Relaxed surfaces of Tl2Mo3O12 (R-3)

Miller indices refer to the conventional cell with roughly a = 9.5 Å, c = 25.0 Å. A slab's termination, or an adsorbate's site, needn't be the most stable one. Unless it was free, the lattice is the bulk crystal's, which may come from another functional.

A (01-12) slab (12 Mo, 48 O and 8 Tl atoms), relaxed in r2SCAN+U with the first 36 atoms held:
68
Lattice="9.5357 0 0 0 10.1784 0 0 0 28.5702" pbc="T T F"
Mo 6.841 5.388 9.539
Mo 7.462 0.324 9.588
O 3.955 8.364 10.112
O 0.237 3.381 10.346
O 8.814 9.723 10.401
O 7.733 6.6 10.455
O 6.247 4.144 10.648
O 6.402 1.021 10.817
Tl 4.768 2.544 11
O 3.023 3.895 11.035
Tl 0 7.748 11.073
O 3.371 0.8 11.162
Mo 1.335 4.115 11.519
Mo 3.409 9.251 11.533
O 0.989 5.838 11.64
O 1.775 8.735 11.937
O 4.502 8.914 12.883
O 8.482 8.06 12.987
O 1.054 3.364 13.086
O 5.034 2.509 13.19
O 7.761 2.688 14.136
O 8.547 5.585 14.433
Mo 6.127 2.172 14.54
Mo 8.2 7.309 14.554
O 6.165 0.445 14.911
Tl 0 3.676 15
O 6.513 7.528 15.038
Tl 4.768 8.879 15.073
O 3.134 0.224 15.256
O 3.289 7.279 15.425
O 1.802 4.824 15.617
O 0.721 1.701 15.672
O 9.299 8.042 15.727
O 5.581 3.06 15.961
Mo 2.074 0.921 16.485
Mo 2.694 6.035 16.534
O 3.746 2.423 6.107
O 0.371 7.116 6.356
O 3.108 7.118 7.156
O 3.905 10.067 7.355
Mo 3.439 1.619 7.556
Mo 1.423 6.612 7.577
O 1.346 4.809 7.725
O 1.672 1.75 7.954
Tl 4.704 8.204 8.077
Tl 0.054 3.147 8.181
O 7.92 4.634 8.354
O 8.071 1.578 8.486
O 5.572 6.239 8.643
O 6.567 9.286 8.654
O 4.472 2.365 8.808
O 0.925 7.382 9.102
O 8.616 4.044 16.973
O 5.068 9.063 17.264
O 2.967 2.137 17.417
O 3.964 5.184 17.432
O 1.464 9.845 17.589
O 1.614 6.788 17.716
Tl 9.479 8.285 17.89
Tl 4.832 3.224 17.996
O 7.86 9.678 18.141
O 8.181 6.626 18.33
Mo 8.114 4.823 18.491
Mo 6.09 9.81 18.525
O 5.622 1.363 18.721
O 6.432 4.313 18.915
O 9.166 4.335 19.719
O 5.771 9.008 19.972

A (01-12) slab with H2O added as an adsorbate (2 H, 12 Mo, 49 O and 8 Tl atoms), relaxed in r2SCAN+U with the first 19 atoms held:
71
Lattice="9.5357 0 0 0 10.1784 0 0 0 28.5702" pbc="T T F"
O 3.746 2.423 6.102
O 0.371 7.116 6.351
O 3.108 7.118 7.151
O 3.905 10.067 7.351
Mo 3.439 1.619 7.551
Mo 1.423 6.612 7.573
O 1.346 4.809 7.721
O 1.672 1.75 7.95
Tl 4.704 8.204 8.072
Tl 0.054 3.147 8.177
O 7.92 4.634 8.349
O 8.071 1.578 8.482
O 5.572 6.239 8.639
O 6.567 9.286 8.65
O 4.472 2.365 8.803
O 0.925 7.382 9.098
Mo 6.841 5.388 9.535
Mo 7.462 0.324 9.583
O 3.955 8.364 10.108
O 0.268 3.419 10.4
O 8.814 9.716 10.373
O 7.748 6.562 10.472
O 6.165 4.191 10.637
O 6.412 1.017 10.813
Tl 4.736 2.53 10.974
Tl 0.023 7.724 11.049
O 3.027 3.928 11.11
O 3.351 0.777 11.183
Mo 3.402 9.234 11.549
Mo 1.345 4.122 11.609
O 0.999 5.837 11.766
O 1.769 8.728 11.944
O 8.432 8.107 12.895
O 4.46 8.903 12.931
O 5.01 2.438 13.15
O 1.076 3.317 13.162
O 8.429 5.477 14.026
O 7.72 2.574 14.153
Mo 8.129 7.177 14.365
Mo 6.069 2.103 14.529
O 6.098 0.382 14.931
O 6.47 7.418 14.91
Tl 9.444 3.686 14.969
Tl 4.724 8.825 15.126
O 3.082 0.243 15.408
O 3.296 7.173 15.455
O 9.276 7.704 15.611
O 1.676 4.84 15.735
O 0.704 1.793 15.843
O 5.49 3.013 15.92
Mo 2.029 0.944 16.631
Mo 2.646 6.008 16.613
O 8.36 4.331 16.746
O 5.008 8.905 17.299
O 3.934 5.154 17.464
O 2.938 2.107 17.608
O 1.375 9.834 17.67
O 1.638 6.824 17.832
Tl 9.451 8.201 17.759
O 7.84 9.59 17.894
Tl 4.845 3.191 18.06
Mo 8.139 4.809 18.442
Mo 6.12 9.724 18.445
O 5.691 1.276 18.594
O 8.223 6.605 18.567
O 6.518 4.231 18.976
O 9.38 4.113 19.379
H 2.557 3.522 19.744
O 5.933 8.982 19.95
O 3.484 3.643 19.996
H 3.569 4.57 20.251

A (01-12) slab with H2O added as an adsorbate (2 H, 12 Mo, 49 O and 8 Tl atoms), relaxed in r2SCAN+U with the first 19 atoms held:
71
Lattice="9.5357 0 0 0 10.1784 0 0 0 28.5702" pbc="T T F"
O 3.746 2.423 6.102
O 0.371 7.116 6.351
O 3.108 7.118 7.151
O 3.905 10.067 7.351
Mo 3.439 1.619 7.551
Mo 1.423 6.612 7.573
O 1.346 4.809 7.721
O 1.672 1.75 7.95
Tl 4.704 8.204 8.072
Tl 0.054 3.147 8.177
O 7.92 4.634 8.349
O 8.071 1.578 8.482
O 5.572 6.239 8.639
O 6.567 9.286 8.65
O 4.472 2.365 8.803
O 0.925 7.382 9.098
Mo 6.841 5.388 9.535
Mo 7.462 0.324 9.583
O 3.955 8.364 10.108
O 0.288 3.442 10.38
O 8.814 9.714 10.368
O 7.756 6.563 10.457
O 6.174 4.193 10.65
O 6.419 1.024 10.821
Tl 4.765 2.536 11.022
Tl 0.041 7.72 11.046
O 3.056 3.92 11.121
O 3.401 0.784 11.229
Mo 1.366 4.123 11.599
Mo 3.42 9.229 11.552
O 1.026 5.84 11.782
O 1.78 8.743 11.949
O 8.388 8.049 12.851
O 4.512 8.838 12.891
O 1.062 3.284 13.117
O 5.039 2.516 13.269
O 8.344 5.378 13.933
O 7.71 2.56 14.291
Mo 8.084 7.081 14.299
Mo 6.054 2.126 14.666
O 6.444 7.369 14.879
O 6.05 0.394 14.975
Tl 9.474 3.691 14.961
Tl 4.681 8.79 15.068
O 3.053 0.218 15.193
O 3.14 7.252 15.439
O 9.285 7.54 15.516
O 1.783 4.733 15.61
O 0.638 1.748 15.76
O 5.557 2.989 16.146
Mo 2.037 0.921 16.46
Mo 2.595 5.986 16.551
O 8.544 4.608 16.761
O 5.033 8.844 17.213
O 2.963 2.076 17.367
O 3.942 5.272 17.357
O 7.929 9.552 17.434
Tl 0.027 8.233 17.591
O 1.515 9.805 17.577
O 1.446 6.654 17.794
Tl 4.866 3.136 18.193
Mo 6.296 9.589 18.243
Mo 8.362 4.836 18.507
O 5.864 1.067 18.612
O 8.287 6.745 18.895
O 6.867 4.099 18.972
O 0.092 4.07 19.321
H 7.53 7.236 19.309
O 6.459 8.618 19.652
H 3.074 3.393 19.869
O 4.027 3.499 20.009

A (01-12) slab with H2O added as an adsorbate (2 H, 12 Mo, 49 O and 8 Tl atoms), relaxed in r2SCAN+U with the first 19 atoms held:
71
Lattice="9.5357 0 0 0 10.1784 0 0 0 28.5702" pbc="T T F"
O 3.746 2.423 6.102
O 0.371 7.116 6.351
O 3.108 7.118 7.151
O 3.905 10.067 7.351
Mo 3.439 1.619 7.551
Mo 1.423 6.612 7.573
O 1.346 4.809 7.721
O 1.672 1.75 7.95
Tl 4.704 8.204 8.072
Tl 0.054 3.147 8.177
O 7.92 4.634 8.349
O 8.071 1.578 8.482
O 5.572 6.239 8.639
O 6.567 9.286 8.65
O 4.472 2.365 8.803
O 0.925 7.382 9.098
Mo 6.841 5.388 9.535
Mo 7.462 0.324 9.583
O 3.955 8.364 10.108
O 0.255 3.399 10.412
O 8.809 9.713 10.381
O 7.751 6.565 10.459
O 6.166 4.195 10.641
O 6.408 1.021 10.807
Tl 4.724 2.542 10.961
Tl 0.027 7.718 11.046
O 3.002 3.917 11.144
O 3.372 0.772 11.223
Mo 1.315 4.109 11.634
Mo 3.41 9.221 11.562
O 0.956 5.823 11.787
O 1.77 8.72 11.946
O 8.389 8.024 12.868
O 4.45 8.875 12.952
O 5.094 2.564 13.115
O 1.028 3.329 13.192
O 7.807 2.717 14.146
Mo 6.152 2.228 14.487
O 8.545 5.648 14.468
Mo 8.196 7.376 14.492
O 6.153 0.51 14.873
O 6.525 7.639 15.002
Tl 9.527 3.743 15.092
Tl 4.772 8.937 15.163
O 3.171 0.317 15.363
O 9.375 8.228 15.5
O 1.826 4.906 15.626
O 3.426 7.261 15.695
O 0.807 1.805 15.847
O 5.571 3.151 15.878
Mo 2.143 0.992 16.63
Mo 2.617 6.055 16.695
O 8.8 4.006 17.148
O 5.046 9.26 17.36
O 7.879 6.748 17.514
O 3.048 2.164 17.618
O 7.871 9.988 17.633
O 3.759 5.164 17.716
O 1.414 6.817 17.742
Tl 9.404 8.427 17.72
O 1.519 9.886 17.673
Tl 4.879 3.29 17.967
Mo 8.025 5.146 18.284
Mo 6.266 10.003 18.422
O 5.782 1.512 18.813
O 6.412 4.524 18.786
O 8.972 5.381 19.69
O 6.438 9.084 19.859
O 9.077 8.154 20.005
H 9.106 7.18 20.131
H 8.145 8.423 20.164

A (01-12) slab with NH3 added as an adsorbate (3 H, 12 Mo, 1 N, 48 O and 8 Tl atoms), relaxed in r2SCAN+U with the first 19 atoms held:
72
Lattice="9.5357 0 0 0 10.1784 0 0 0 28.5702" pbc="T T F"
O 3.746 2.423 6.102
O 0.371 7.116 6.351
O 3.108 7.118 7.151
O 3.905 10.067 7.351
Mo 3.439 1.619 7.551
Mo 1.423 6.612 7.573
O 1.346 4.809 7.721
O 1.672 1.75 7.95
Tl 4.704 8.204 8.072
Tl 0.054 3.147 8.177
O 7.92 4.634 8.349
O 8.071 1.578 8.482
O 5.572 6.239 8.639
O 6.567 9.286 8.65
O 4.472 2.365 8.803
O 0.925 7.382 9.098
Mo 6.841 5.388 9.535
Mo 7.462 0.324 9.583
O 3.955 8.364 10.108
O 0.27 3.422 10.397
O 8.814 9.716 10.371
O 7.75 6.561 10.469
O 6.166 4.191 10.639
O 6.413 1.019 10.814
Tl 4.738 2.531 10.979
O 3.03 3.929 11.112
Tl 0.027 7.724 11.051
O 3.357 0.78 11.188
Mo 3.406 9.234 11.549
Mo 1.347 4.121 11.608
O 0.999 5.836 11.77
O 1.773 8.727 11.948
O 8.42 8.101 12.886
O 4.473 8.899 12.921
O 5.011 2.458 13.167
O 1.071 3.309 13.154
O 8.418 5.473 14.027
O 7.716 2.576 14.162
Mo 8.118 7.173 14.359
Mo 6.066 2.116 14.545
O 6.083 0.396 14.938
O 6.459 7.419 14.909
Tl 9.454 3.687 14.969
Tl 4.715 8.824 15.121
O 3.045 0.202 15.355
O 3.286 7.177 15.432
O 9.265 7.706 15.6
O 1.708 4.813 15.713
O 0.681 1.773 15.82
O 5.504 3.028 15.951
Mo 2.011 0.916 16.591
Mo 2.649 6.006 16.593
O 8.413 4.349 16.758
O 4.98 8.926 17.298
O 2.945 2.063 17.543
O 3.947 5.185 17.454
Tl 9.443 8.203 17.747
O 1.363 9.822 17.664
O 1.622 6.806 17.806
O 7.816 9.586 17.894
Tl 4.864 3.205 18.057
Mo 8.196 4.821 18.458
Mo 6.102 9.716 18.454
O 5.678 1.264 18.647
O 8.239 6.621 18.595
O 6.598 4.214 18.995
O 9.441 4.141 19.404
H 2.662 3.664 19.773
N 3.65 3.61 20.006
O 5.914 8.956 19.955
H 3.949 4.489 20.412
H 3.791 2.866 20.68

A (01-12) slab with NH3 added as an adsorbate (3 H, 12 Mo, 1 N, 48 O and 8 Tl atoms), relaxed in r2SCAN+U with the first 19 atoms held:
72
Lattice="9.5357 0 0 0 10.1784 0 0 0 28.5702" pbc="T T F"
O 3.746 2.423 6.102
O 0.371 7.116 6.351
O 3.108 7.118 7.151
O 3.905 10.067 7.351
Mo 3.439 1.619 7.551
Mo 1.423 6.612 7.573
O 1.346 4.809 7.721
O 1.672 1.75 7.95
Tl 4.704 8.204 8.072
Tl 0.054 3.147 8.177
O 7.92 4.634 8.349
O 8.071 1.578 8.482
O 5.572 6.239 8.639
O 6.567 9.286 8.65
O 4.472 2.365 8.803
O 0.925 7.382 9.098
Mo 6.841 5.388 9.535
Mo 7.462 0.324 9.583
O 3.955 8.364 10.108
O 0.253 3.396 10.409
O 8.805 9.709 10.385
O 7.749 6.564 10.465
O 6.164 4.194 10.637
O 6.407 1.021 10.805
Tl 4.722 2.539 10.96
O 3.001 3.919 11.132
Tl 0.025 7.716 11.05
O 3.37 0.769 11.225
Mo 1.316 4.107 11.628
Mo 3.411 9.219 11.563
O 0.951 5.819 11.787
O 1.771 8.714 11.948
O 8.423 8.027 12.902
O 4.459 8.868 12.946
O 5.093 2.552 13.113
O 1.038 3.319 13.183
O 7.815 2.695 14.119
Mo 6.163 2.205 14.474
O 8.575 5.646 14.489
Mo 8.215 7.37 14.519
O 6.156 0.488 14.856
O 6.542 7.617 15.021
Tl 9.534 3.712 15.084
Tl 4.773 8.913 15.156
O 3.166 0.283 15.357
O 1.847 4.845 15.636
O 3.446 7.209 15.63
O 9.375 8.225 15.561
O 0.795 1.764 15.826
O 5.598 3.129 15.871
Mo 2.14 0.975 16.618
Mo 2.657 6.016 16.665
O 8.77 3.949 17.119
O 5.012 9.222 17.352
O 3.039 2.17 17.58
O 7.897 6.693 17.585
O 7.825 9.97 17.639
O 3.821 5.154 17.694
O 1.477 6.793 17.713
Tl 9.403 8.404 17.749
O 1.524 9.895 17.697
Tl 4.895 3.273 17.952
Mo 8.05 5.073 18.308
Mo 6.225 9.977 18.421
O 5.729 1.486 18.819
O 6.444 4.457 18.839
O 9.048 5.235 19.689
O 6.383 9.077 19.87
N 9.223 8.161 20.016
H 9.324 7.158 20.195
H 8.281 8.463 20.276
H 0.385 8.685 20.527

A (01-12) slab (12 Mo, 48 O and 8 Tl atoms), relaxed in r2SCAN+U with the first 19 atoms held:
68
Lattice="9.5357 0 0 0 10.1784 0 0 0 28.5702" pbc="T T F"
O 3.746 2.423 6.102
O 0.371 7.116 6.351
O 3.108 7.118 7.151
O 3.905 10.067 7.351
Mo 3.439 1.619 7.551
Mo 1.423 6.612 7.573
O 1.346 4.809 7.721
O 1.672 1.75 7.95
Tl 4.704 8.204 8.072
Tl 0.054 3.147 8.177
O 7.92 4.634 8.349
O 8.071 1.578 8.482
O 5.572 6.239 8.639
O 6.567 9.286 8.65
O 4.472 2.365 8.803
O 0.925 7.382 9.098
Mo 6.841 5.388 9.535
Mo 7.462 0.324 9.583
O 3.955 8.364 10.108
O 0.261 3.406 10.41
O 8.816 9.717 10.37
O 7.747 6.561 10.471
O 6.164 4.192 10.635
O 6.411 1.016 10.812
Tl 4.729 2.532 10.962
Tl 0.02 7.725 11.047
O 3.014 3.922 11.118
O 3.367 0.765 11.218
Mo 1.333 4.119 11.619
Mo 3.408 9.217 11.563
O 0.984 5.835 11.763
O 1.768 8.72 11.945
O 8.407 8.113 12.875
O 4.446 8.864 12.956
O 5.057 2.479 13.118
O 1.067 3.335 13.183
O 7.78 2.604 14.116
O 8.477 5.538 14.136
Mo 8.16 7.248 14.395
Mo 6.129 2.126 14.479
O 6.148 0.403 14.859
Tl 9.473 3.713 15.019
O 6.507 7.477 14.972
Tl 4.758 8.86 15.156
O 3.138 0.286 15.417
O 3.38 7.187 15.604
O 9.324 7.862 15.578
O 1.691 4.906 15.747
O 0.787 1.839 15.887
O 5.55 3.034 15.874
Mo 2.108 0.982 16.664
Mo 2.637 6.027 16.707
O 8.407 4.227 16.839
O 5.056 9.068 17.32
O 3.851 5.115 17.614
O 3.034 2.129 17.652
O 1.449 9.869 17.689
Tl 9.453 8.301 17.751
O 1.579 6.859 17.863
O 7.894 9.747 17.892
Tl 4.911 3.222 17.983
O 8.091 6.729 18.34
Mo 8.063 4.927 18.442
Mo 6.183 9.836 18.483
O 5.743 1.383 18.72
O 6.429 4.357 18.965
O 9.231 4.403 19.543
O 6.037 9.034 19.958
